Relaxed point defects in Sr6HfO8 (Fm-3m)

Each is one defect in a periodic cell, named by the atoms that it adds and removes. Nearby atoms may have rearranged, and its site needn't be the most stable one. Unless it was free, the lattice is the bulk crystal's, which may come from another functional.

Hf in place of one O atom (Hf5O31Sr24, charge -2, atomic moments summing to 1.1 μB), loosely relaxed in r2SCAN:
60
Lattice="0 10.1324 0 -10.1324 0 0 0 0 10.1324" pbc="T T T"
Sr -2.621 2.504 0.002
O -5.111 3.001 0.004
O -7.222 5.071 0.009
Hf -5.087 5.07 0.004
O -2.973 5.065 0
O -5.107 7.144 0.01
Sr -2.61 7.621 0.004
O -10.124 8.037 -0.001
O -0.019 0 2.086
O -5.093 5.067 2.127
Sr -5.085 2.476 2.477
Sr -0.029 2.532 2.524
Sr -7.599 5.065 2.545
Sr -2.576 5.065 2.529
Sr -0.029 7.601 2.524
Sr -5.089 7.653 2.483
Sr -2.646 10.131 2.469
Sr -7.663 0.001 2.634
O -7.653 2.546 2.558
O -2.52 2.569 2.559
O -7.654 7.582 2.562
O -2.522 7.562 2.56
O -0.019 5.066 2.949
O -5.161 10.129 2.989
O -2.97 -0.001 5.038
O -7.217 -0.001 5.111
Hf -5.086 0 5.063
O -5.088 2.12 5.06
Sr -7.598 2.544 5.074
Sr -2.569 2.528 5.058
O -0.017 2.949 5.065
O -8.035 5.066 5.068
O -2.136 5.066 5.068
Hf -0.025 5.066 5.066
O -0.018 7.183 5.066
Sr -7.598 7.589 5.076
Sr -2.569 7.604 5.061
O -5.087 8.012 5.064
O -5.048 0.002 7.137
O -0.018 5.064 7.183
Sr -7.537 0.001 7.63
Sr -2.577 0 7.583
Sr -5.085 2.489 7.649
Sr -0.016 2.527 7.601
O -7.648 2.572 7.572
O -2.518 2.551 7.57
Sr -7.6 5.068 7.595
Sr -2.564 5.066 7.608
O -7.65 7.562 7.571
O -2.52 7.582 7.572
Sr -0.017 7.605 7.602
Sr -5.087 7.648 7.65
O -10.099 -0.001 8.036
O -5.083 5.071 8.014
Hf -0.148 -0.001 10.122
O -10.127 2.089 10.13
Sr -7.596 2.566 10.127
Sr -7.596 7.572 10.128
Hf -5.07 10.13 10.103
O -2.125 10.124 10.086

Hf in place of one O atom (Hf5O31Sr24, charge -4), loosely relaxed in r2SCAN:
60
Lattice="0 10.1324 0 -10.1324 0 0 0 0 10.1324" pbc="T T T"
Sr -2.637 2.471 0.003
Hf -5.087 5.07 -0.001
O -2.973 5.063 -0.001
O -5.106 7.122 0.005
Sr -2.628 7.651 0.001
Hf -5.071 10.131 0
O -2.103 10.112 0.021
O -10.131 0.001 2.12
O -5.086 5.065 2.131
Sr -7.575 0.003 2.509
Sr -2.628 0.001 2.479
Sr -5.086 2.457 2.454
Sr -0.029 2.513 2.519
Sr -7.59 5.069 2.526
Sr -2.571 5.07 2.513
Sr -0.028 7.616 2.515
Sr -5.085 7.663 2.467
O -7.662 2.574 2.566
O -2.519 2.575 2.575
O -7.661 7.564 2.569
O -2.518 7.562 2.573
O -0.014 5.066 2.95
O -5.108 10.126 3.011
O -7.228 0.001 5.059
Hf -5.088 -0.001 5.062
O -5.084 2.128 5.059
Sr -7.587 2.53 5.063
Sr -2.575 2.511 5.067
O -0.016 2.951 5.068
O -8.034 5.068 5.064
O -2.132 5.064 5.067
Hf -0.023 5.067 5.065
O -0.014 7.181 5.066
Sr -7.589 7.606 5.064
Sr -2.571 7.618 5.065
O -5.085 8.002 5.066
O -2.974 10.131 5.069
O -5.112 0.001 7.11
O -0.016 5.064 7.182
Sr -7.575 0.003 7.611
Sr -0.032 2.518 7.614
O -7.666 2.572 7.559
O -2.518 2.572 7.561
Sr -7.587 5.07 7.602
Sr -2.574 5.067 7.62
O -7.663 7.567 7.558
O -2.521 7.56 7.558
Sr -0.031 7.612 7.618
Sr -5.089 2.463 7.67
Sr -5.088 7.676 7.675
Sr -2.637 10.131 7.661
O -0.005 0.002 8.03
O -5.084 5.072 8.002
Hf -0.106 0.002 10.131
O -0.005 2.102 10.13
Sr -7.575 2.524 10.129
O -5.111 3.02 10.13
O -7.229 5.073 10.131
Sr -7.575 7.621 10.129
O -10.131 8.014 10.131

Hf in place of one O atom (Hf5O31Sr24, charge +3, atomic moments summing to 0.6 μB), relaxed in r2SCAN:
60
Lattice="0 10.1324 0 -10.1324 0 0 0 0 10.1324" pbc="T T T"
Sr -2.509 7.56 0.013
O -5.154 8.024 0.04
O -3.108 0.115 0.118
O -5.073 5.05 2.033
O -0.001 10.119 2.03
Sr -10.13 2.545 2.544
O -7.606 2.532 2.528
Sr -5.076 2.537 2.535
O -2.538 2.53 2.529
O -7.605 7.585 2.522
O -2.55 7.602 2.532
Sr -2.451 -0.001 2.592
Sr -7.626 5.049 2.553
Sr -2.522 5.062 2.555
Sr -5.08 7.489 2.593
Sr -0.009 7.572 2.551
Sr -7.636 10.125 2.563
O -5.017 10.07 2.843
O -0.01 5.06 2.941
Hf -5.062 10.112 4.811
O -5.073 2.035 5.05
Sr -7.625 2.554 5.045
Sr -2.522 2.554 5.061
O -0.011 2.941 5.06
O -8.026 5.062 5.062
O -2.134 5.066 5.068
Hf -0.015 5.058 5.059
O -0.013 7.181 5.063
Sr -7.639 7.567 5.054
Sr -2.518 7.578 5.074
O -5.077 8.063 5.097
O -7.12 10.121 5.053
O -3.02 10.126 5.121
O -0.013 5.062 7.182
Sr -5.079 2.592 7.493
Sr -5.096 7.524 7.523
Sr -7.689 10.129 7.461
Sr -2.509 0.014 7.56
O -7.604 2.523 7.581
O -2.55 2.531 7.601
Sr -0.008 2.55 7.574
Sr -7.639 5.056 7.567
Sr -2.517 5.074 7.58
O -7.613 7.6 7.597
O -2.571 7.622 7.622
Sr -0.023 7.575 7.576
O -5.15 0.037 8.032
O -5.076 5.097 8.06
O -0.045 10.121 8.059
Hf -5.016 9.96 9.966
O -10.131 2.033 10.119
Sr -7.631 2.56 10.12
Sr -2.451 2.592 10.13
O -5.016 2.851 10.072
Hf -5.061 4.818 10.11
O -7.122 5.052 10.12
O -3.018 5.12 10.126
Sr -7.692 7.457 10.126
O -0.047 8.06 10.122
Hf -10.033 10.113 10.112

Hf in place of one O atom (Hf5O31Sr24, charge +1, atomic moments summing to 0.5 μB), loosely relaxed in r2SCAN:
60
Lattice="0 10.1324 0 -10.1324 0 0 0 0 10.1324" pbc="T T T"
Sr -7.709 2.585 0.003
Sr -2.493 7.539 0.002
O -5.011 8.012 0.16
O -5.116 5.061 2.045
O -0.052 10.116 2.052
Sr -5.148 2.408 2.398
Sr -2.616 10.106 2.445
O -2.581 2.515 2.512
Sr -0.071 2.528 2.522
O -7.702 2.552 2.548
Sr -7.654 5.049 2.545
Sr -2.586 5.027 2.53
O -2.578 7.566 2.544
Sr -0.045 7.588 2.548
Sr -7.719 0.007 2.583
Sr -5.116 7.504 2.621
O -7.646 7.577 2.553
O -0.054 5.061 2.94
O -5.157 9.995 2.955
Hf -5.109 10.115 4.882
Sr -7.653 2.545 5.047
Sr -2.584 2.533 5.023
O -5.115 2.047 5.057
O -0.053 2.943 5.058
O -8.065 5.063 5.062
O -2.171 5.063 5.06
Hf -0.055 5.054 5.051
O -0.048 7.178 5.064
Sr -7.668 7.584 5.073
Sr -2.555 7.592 5.068
O -7.173 10.123 5.122
O -3.042 10.124 5.076
O -5.108 8.059 5.182
O -0.049 5.067 7.176
Sr -2.496 0.006 7.537
Sr -5.111 2.625 7.505
O -2.575 2.547 7.563
O -7.638 2.553 7.577
Sr -0.042 2.55 7.585
Sr -7.669 5.075 7.58
Sr -2.554 5.071 7.587
O -7.663 7.573 7.568
Sr -5.121 7.607 7.602
O -2.578 7.6 7.596
Sr -0.038 7.58 7.575
Sr -7.698 10.131 7.55
O -5.016 0.165 8.029
O -10.127 10.127 8.001
O -5.11 5.188 8.051
O -5.146 2.976 9.994
Hf -5.298 9.946 9.956
O -2.117 10.022 10.013
O -0.047 2.057 10.112
Sr -2.615 2.453 10.105
Hf -5.109 4.901 10.11
O -7.176 5.125 10.122
O -3.041 5.088 10.119
Sr -7.704 7.546 10.13
O -10.127 8.008 10.123
Hf -0.15 10.106 10.101

Hf in place of one O atom (Hf5O31Sr24, charge +5, atomic moments summing to 0.3 μB), relaxed in r2SCAN:
60
Lattice="0 10.1324 0 -10.1324 0 0 0 0 10.1324" pbc="T T T"
Hf -4.748 0.035 0.023
O -2.605 0.05 0.047
O -5.011 2.582 0.041
Sr -2.52 7.424 0.005
O -5.012 8.262 0.109
O -5.091 5.056 1.991
O -0.022 10.118 1.974
O -7.607 2.5 2.5
O -2.543 2.517 2.517
Sr -5.078 7.486 2.536
O -7.605 7.606 2.489
O -2.553 7.602 2.52
O -5.012 0.042 2.596
Sr -0.008 2.569 2.569
Sr -7.648 5.051 2.554
Sr -2.526 5.062 2.579
Sr -0.016 7.543 2.552
Sr -7.752 10.118 2.592
Sr -5.076 2.649 2.651
Sr -2.383 10.126 2.712
O -0.021 5.054 2.93
Hf -5.086 10.119 4.655
O -7.119 10.124 5.014
O -3.073 10.126 5.049
O -5.09 1.997 5.056
Sr -7.647 2.558 5.052
Sr -2.524 2.579 5.062
O -0.021 2.931 5.054
O -8.032 5.055 5.054
O -2.145 5.056 5.056
Hf -0.016 5.065 5.064
O -0.022 7.176 5.057
Sr -2.559 7.538 5.067
Sr -7.62 7.552 5.056
O -5.092 8.115 5.061
O -0.022 5.057 7.177
Sr -2.516 0.004 7.42
Sr -5.077 2.539 7.481
Sr -0.015 2.555 7.543
Sr -2.559 5.066 7.537
Sr -7.684 10.127 7.462
O -7.604 2.488 7.607
O -2.55 2.52 7.604
Sr -7.621 5.054 7.553
O -7.59 7.633 7.635
Sr -5.082 7.608 7.605
O -2.576 7.618 7.62
Sr -0.023 7.563 7.566
O -5.092 5.059 8.118
O -0.054 10.119 8.106
O -5.006 0.111 8.251
O -0.021 1.977 10.118
Sr -7.753 2.591 10.119
Sr -2.38 2.713 10.126
Hf -5.087 4.647 10.119
O -7.118 5.014 10.122
O -3.076 5.048 10.126
Sr -7.676 7.467 10.129
O -0.055 8.103 10.12
Hf -0.436 10.108 10.109

Hf in place of one O atom (Hf5O31Sr24, charge -1, atomic moments summing to 1.6 μB), relaxed in r2SCAN:
60
Lattice="0 10.1324 0 -10.1324 0 0 0 0 10.1324" pbc="T T T"
O -10.11 2.088 0
Sr -2.574 2.556 0.001
O -5.071 2.984 0.04
O -7.214 5.043 0.004
Hf -5.087 5.071 0
O -2.975 5.084 0
Sr -7.652 7.513 0
Sr -2.615 7.623 0.006
O -0.011 0.002 2.085
O -5.091 5.093 2.118
Sr -5.089 2.533 2.535
Sr -0.024 2.534 2.528
O -2.538 2.558 2.549
Sr -7.604 5.068 2.549
Sr -2.568 5.077 2.536
Sr -0.028 7.6 2.532
Sr -5.088 7.668 2.464
Sr -2.617 10.126 2.508
Sr -7.648 -0.001 2.616
O -7.635 2.548 2.559
O -7.655 7.582 2.55
O -2.516 7.573 2.561
O -0.018 5.065 2.948
O -5.136 0.035 2.981
O -5.09 8.013 5.043
O -5.084 2.114 5.089
Sr -7.604 2.546 5.076
Sr -2.559 2.532 5.069
O -0.017 2.948 5.065
O -8.035 5.064 5.066
O -2.137 5.063 5.068
Hf -0.025 5.065 5.065
O -0.019 7.182 5.066
Sr -7.605 7.582 5.064
Sr -2.568 7.595 5.056
O -7.212 10.128 5.092
Hf -5.087 10.13 5.066
O -2.975 10.131 5.052
O -0.017 5.065 7.183
O -5.072 10.087 7.165
Sr -7.582 0.003 7.582
O -2.517 2.549 7.584
Sr -0.014 2.533 7.599
O -7.647 2.558 7.574
Sr -7.606 5.055 7.586
Sr -2.559 5.064 7.6
O -7.637 7.572 7.583
Sr -5.088 7.592 7.595
O -2.537 7.584 7.574
Sr -0.023 7.601 7.596
Sr -2.573 10.131 7.578
Sr -5.085 2.478 7.656
O -5.084 5.048 8.014
O -10.111 10.131 8.043
Hf -5.06 0.009 10.119
O -2.142 0.026 10.104
Hf -0.16 0.004 10.127
Sr -7.577 2.55 10.129
O -5.138 7.166 10.093
O -0.012 8.047 10.13

Hf in place of one O atom (Hf5O31Sr24, charge -3, atomic moments summing to 0.5 μB), loosely relaxed in r2SCAN:
60
Lattice="0 10.1324 0 -10.1324 0 0 0 0 10.1324" pbc="T T T"
Sr -7.551 2.5 0.002
Sr -2.616 2.511 0.002
O -7.225 5.046 0.004
Hf -5.088 5.061 0.003
O -5.129 7.12 0.031
Sr -2.648 7.651 0.002
O -0.013 8.031 0.001
O -5.087 5.049 2.134
O -0.013 10.131 2.101
Sr -5.094 2.45 2.459
Sr -0.03 2.528 2.519
Sr -7.592 5.062 2.534
Sr -2.572 5.062 2.519
Sr -5.093 7.644 2.487
Sr -0.03 7.609 2.522
Sr -2.65 10.131 2.479
Sr -7.598 0.012 2.557
O -7.671 2.565 2.576
O -2.515 2.568 2.565
O -7.655 7.573 2.561
O -2.526 7.562 2.573
O -0.016 5.068 2.947
O -5.129 10.099 3.02
O -5.085 2.124 5.049
O -2.966 0 5.059
Sr -7.594 2.533 5.07
Sr -2.569 2.522 5.063
O -0.017 2.95 5.065
O -8.037 5.067 5.065
O -2.135 5.066 5.065
Hf -0.024 5.066 5.065
O -0.016 7.183 5.063
Sr -7.592 7.598 5.072
Sr -2.572 7.611 5.071
O -5.087 7.999 5.085
O -7.223 10.129 5.088
Hf -5.088 10.129 5.075
O -5.078 0.024 7.14
O -0.017 5.066 7.182
Sr -5.09 2.503 7.63
Sr -0.022 2.525 7.606
O -7.659 2.574 7.558
O -2.517 2.566 7.566
Sr -7.594 5.063 7.598
Sr -2.569 5.07 7.61
O -7.671 7.556 7.566
O -2.513 7.567 7.563
Sr -0.029 7.612 7.603
Sr -7.552 10.13 7.633
Sr -2.615 10.13 7.621
Sr -5.093 7.669 7.68
O -10.129 0.001 8.034
O -5.086 5.085 8.006
O -2.11 0.014 10.116
Hf -0.125 0.003 10.129
Hf -5.037 0.054 10.068
O -10.13 2.098 10.13
O -5.08 2.998 10.107
O -2.966 5.075 10.131
Sr -7.6 7.574 10.121

One Sr vacancy (Hf8O64Sr47, charge -2), loosely relaxed in r2SCAN:
119
Lattice="-10.1324 0 10.1324 0 10.1324 10.1324 -10.1324 10.1324 0" pbc="T T T"
O -10.131 9.932 2.038
O -5.064 5.075 2.112
Sr -5.062 2.533 2.534
O -2.691 2.534 2.532
Sr -7.581 5.063 2.53
O -7.596 7.583 2.532
Sr -5.066 7.599 2.533
Sr -12.529 10.21 2.549
Sr -7.733 10.209 2.548
Sr -7.608 7.605 5.049
Sr -7.734 12.65 4.989
Sr -12.531 12.65 4.989
O -5.064 2.112 5.076
Sr -7.581 2.529 5.061
O -8.014 5.062 5.063
O -2.123 5.074 5.075
Hf 0 5.081 5.081
O -10.132 7.175 5.06
Sr -2.541 7.59 5.066
O -5.082 8.013 5.07
Hf -15.168 10.144 5.054
O -13.048 10.122 5.076
O -7.216 10.123 5.076
Hf -5.096 10.144 5.055
O -10.133 13.161 5.266
O -10.132 5.06 7.176
O -15.182 10.128 7.185
O -5.082 10.128 7.185
O -10.133 15.251 7.246
O -7.596 2.532 7.582
Sr -5.066 2.533 7.6
Sr -12.657 5.049 7.606
Sr -7.608 5.049 7.606
Sr -2.541 5.067 7.591
Sr -15.177 7.599 7.6
O -12.642 7.6 7.599
Sr -10.131 7.599 7.599
O -7.62 7.6 7.6
Sr -5.085 7.599 7.6
O -2.571 7.6 7.599
Sr 0.001 7.599 7.6
Sr -17.724 10.132 7.609
Sr -7.608 10.15 7.593
Sr -2.54 10.133 7.609
Sr -12.657 10.15 7.594
O -12.669 12.668 7.615
O -7.596 12.667 7.614
Sr -5.066 12.665 7.6
Sr -10.132 12.73 7.662
O -5.083 5.07 8.014
O -10.133 10.138 8.023
O -10.132 2.037 9.933
Hf -15.168 5.054 10.144
O -13.048 5.075 10.123
O -7.217 5.075 10.123
Hf -5.096 5.054 10.144
O -15.182 7.185 10.129
O -5.082 7.185 10.129
Sr -17.724 7.607 10.132
Sr -12.657 7.593 10.149
Sr -2.541 7.607 10.132
O -10.133 8.023 10.139
O -18.141 10.124 10.125
O -12.25 10.136 10.137
Hf -10.132 10.139 10.139
O -8.014 10.136 10.137
O -2.123 10.123 10.124
Hf 0.001 10.117 10.117
Sr -12.683 12.668 10.135
Sr -7.581 12.669 10.135
O -15.201 13.086 10.124
O -5.064 13.087 10.124
O -13.099 15.195 10.136
O -7.165 15.195 10.135
O -10.132 18.086 10.08
Sr -12.53 2.548 10.208
Sr -7.733 2.547 10.208
Sr -7.608 7.593 10.15
O -10.132 12.254 10.158
O -15.2 15.207 12.244
O -10.132 10.156 12.254
Sr -10.132 17.669 12.601
Sr -12.531 4.991 12.651
Sr -7.735 4.99 12.651
O -12.669 7.617 12.667
O -7.596 7.615 12.667
Sr -5.066 7.599 12.666
Sr -10.132 7.66 12.731
Sr -12.683 10.138 12.67
Sr -7.582 10.137 12.67
O -17.573 12.666 12.665
Sr -15.203 12.665 12.666
O -12.646 12.666 12.664
Sr -10.132 12.664 12.667
O -7.618 12.666 12.665
Sr -12.683 15.196 12.662
O -12.668 17.717 12.664
O -15.2 10.122 13.087
O -5.064 10.123 13.087
O -10.133 15.173 13.077
O -10.133 5.266 13.161
O -13.099 10.134 15.197
O -7.165 10.135 15.196
O -15.2 12.244 15.208
Sr -12.683 12.66 15.194
O -10.132 13.077 15.175
O -18.142 15.207 15.208
O -12.25 15.194 15.195
Hf -10.132 15.192 15.192
Sr -17.724 17.723 15.199
Sr -12.657 17.737 15.181
O -15.183 18.146 15.203
O -10.133 7.245 15.252
Sr -10.132 12.6 17.671
O -12.668 12.665 17.715
Sr -17.724 15.199 17.724
O -17.692 17.732 17.732
O -10.132 10.079 18.086
O -15.183 15.202 18.146
